Relaxed crystal structures

NaMnAsO4 (R-3), relaxed in r2SCAN+U:
{"group": "R-3", "cell": {"a": 5.138, "c": 26.546}, "sites": [["Na", "6c", 0, 0, 0.2142], ["Mn", "6c", 0, 0, 0.3393], ["As", "6c", 0, 0, 0.0692], ["O", "6c", 0, 0, 0.1313], ["O", "18f", 0.3232, 0.0195, 0.0476]]}

Na2Mn2As2O7(AsO4) (P1), relaxed in r2SCAN+U:
{"group": "P1", "cell": {"a": 5.313, "b": 5.13, "c": 10.87, "alpha": 90.85, "beta": 86.85, "gamma": 120.13}, "sites": [["Na", "1a", 0.952, 0.892, 0.292], ["Na", "1a", -0.319, 1.2246, 0.772], ["Mn", "1a", -0.0006, -0.1235, 0.0028], ["Mn", "1a", 0.2186, 0.5778, 0.5404], ["As", "1a", 0.678, 0.2178, 0.1521], ["As", "1a", 0.329, 0.5432, 0.8599], ["As", "1a", 0.5634, 0.2573, 0.4439], ["O", "1a", 0.3357, -0.05, 0.1443], ["O", "1a", 0.9516, 0.1594, 0.1061], ["O", "1a", 0.7403, 0.5664, 0.1224], ["O", "1a", 0.6454, 0.8373, 0.8975], ["O", "1a", 0.0352, 0.5792, 0.9044], ["O", "1a", 0.295, 0.2079, 0.9027], ["O", "1a", 0.7641, 0.2436, 0.3128], ["O", "1a", 0.326, 0.5213, 0.7051], ["O", "1a", 0.7741, 0.2826, 0.5577], ["O", "1a", 0.5251, 0.5568, 0.4217], ["O", "1a", 0.2361, 0.9442, 0.4578]]}

Na2Mn2As2O7(AsO4) (C2), relaxed in r2SCAN+U:
{"group": "C2", "cell": {"a": 11.967, "b": 5.526, "c": 8.655, "beta": 120.07}, "sites": [["Na", "4c", 0.2198, 0, 0.8769], ["Mn", "4c", 0.0676, 0.7167, 0.2415], ["As", "2a", 0, 0.2131, 0], ["As", "4c", 0.1372, 0.503, 0.6391], ["O", "2b", 0, 0.322, 0.5], ["O", "4c", 0.04, 0.0232, 0.8823], ["O", "4c", 0.1095, 0.6049, 0.8019], ["O", "4c", 0.1138, 0.4019, 0.1492], ["O", "4c", 0.1424, 0.7199, 0.5105], ["O", "4c", 0.2352, 0.8207, 0.2576]]}

Na2Mn2As2O7(AsO4) (C2), relaxed in PBE+U:
{"group": "C2", "cell": {"a": 12.152, "b": 5.588, "c": 8.885, "beta": 119.62}, "sites": [["Na", "4c", 0.2195, 0, 0.8785], ["Mn", "4c", 0.0694, 0.7158, 0.2448], ["As", "2a", 0, 0.2118, 0], ["As", "4c", 0.1363, 0.5016, 0.6361], ["O", "2b", 0, 0.3192, 0.5], ["O", "4c", 0.0401, 0.0214, 0.8835], ["O", "4c", 0.108, 0.6083, 0.7955], ["O", "4c", 0.1137, 0.4008, 0.145], ["O", "4c", 0.1453, 0.7153, 0.5099], ["O", "4c", 0.238, 0.8174, 0.2586]]}

Na2Mn2As2O7(AsO4) (P1), relaxed in r2SCAN+U:
{"group": "P1", "cell": {"a": 5.219, "b": 5.1, "c": 10.034, "alpha": 92.65, "beta": 86.37, "gamma": 67.86}, "sites": [["Na", "1a", 0.32, 0.31, 0.5], ["Na", "1a", 0.603, 0.6341, 0.007], ["Mn", "1a", 0.2784, 0.3471, 0.809], ["Mn", "1a", 0.3676, 0.2483, 0.19], ["As", "1a", -0.0147, -0.0191, 0.9793], ["As", "1a", 0.6597, 0.6978, 0.6625], ["As", "1a", 0.7128, 0.6523, 0.341], ["O", "1a", 0.0744, 0.618, 0.956], ["O", "1a", 0.6341, 0.1167, 0.0027], ["O", "1a", 0.0681, 0.1234, 0.8422], ["O", "1a", 0.1583, 0.0202, 0.107], ["O", "1a", 0.5096, 0.568, 0.7813], ["O", "1a", 0.5756, 0.5174, 0.2252], ["O", "1a", 1.0018, 0.5727, 0.6645], ["O", "1a", 0.5974, 1.0031, 0.3376], ["O", "1a", 0.5221, 0.0565, 0.6749], ["O", "1a", 0.0546, 0.4912, 0.3375], ["O", "1a", 0.5781, 0.596, 0.5053]]}

Na2MnGeO4 (Pc), relaxed in r2SCAN+U:
{"group": "Pn", "cell": {"a": 7.115, "b": 5.766, "c": 5.407, "beta": 90.17}, "sites": [["Na", "2a", 0.75, 0.3224, 0], ["Na", "2a", 0.4946, 0.8322, -0.0027], ["Mn", "2a", 0.2424, 0.32, 0.0069], ["Ge", "2a", -0.0033, 0.8188, 0.0126], ["O", "2a", 0.9768, 0.8004, 0.3366], ["O", "2a", 0.7914, 0.6998, 0.8813], ["O", "2a", 0.1999, 0.6641, 0.9233], ["O", "2a", 0.0162, 0.1126, 0.9254]]}

Na2Mn2O(AsO4)2 (Cm), relaxed in r2SCAN+U:
{"group": "Cm", "cell": {"a": 8.419, "b": 12.646, "c": 5.947, "beta": 134.92}, "sites": [["Na", "2a", 0, 0, 0], ["Na", "2a", 0.4303, 0, 0.8855], ["Mn", "4b", 0.4431, 0.1487, 0.4555], ["As", "4b", 0.4402, 0.2495, 0.9555], ["O", "2a", 0.4084, 0, 0.4509], ["O", "4b", 0.0492, 0.331, 0.8651], ["O", "4b", 0.138, 0.17, 0.2627], ["O", "4b", 0.2521, 0.3387, 0.6675], ["O", "4b", 0.3399, 0.1597, 0.0427]]}
